Relaxed crystal structures

MnSe (Fm-3m), relaxed in HSE06+D3:
{"group": "Fm-3m", "cell": {"a": 5.354}, "sites": [["Mn", "4a", 0, 0, 0], ["Se", "4b", 0.5, 0.5, 0.5]]}

MnSe (P63/mmc), relaxed in HSE06+D3:
{"group": "P6_3/mmc", "cell": {"a": 3.766, "c": 6.206}, "sites": [["Mn", "2a", 0, 0, 0], ["Se", "2c", "1/3", "2/3", 0.25]]}

MnSe (P63/mmc), relaxed in r2SCAN+rVV10:
{"group": "P6_3/mmc", "cell": {"a": 3.807, "c": 12.461}, "sites": [["Mn", "4f", "1/3", "2/3", 0.1248], ["Se", "2a", 0, 0, 0], ["Se", "2d", "1/3", "2/3", 0.75]]}

Mn2SbI (R-3m), relaxed in r2SCAN+rVV10:
{"group": "R-3m", "cell": {"a": 4.191, "c": 20.357}, "sites": [["Mn", "6c", 0, 0, 0.269], ["Sb", "3a", 0, 0, 0], ["I", "3b", 0, 0, 0.5]]}
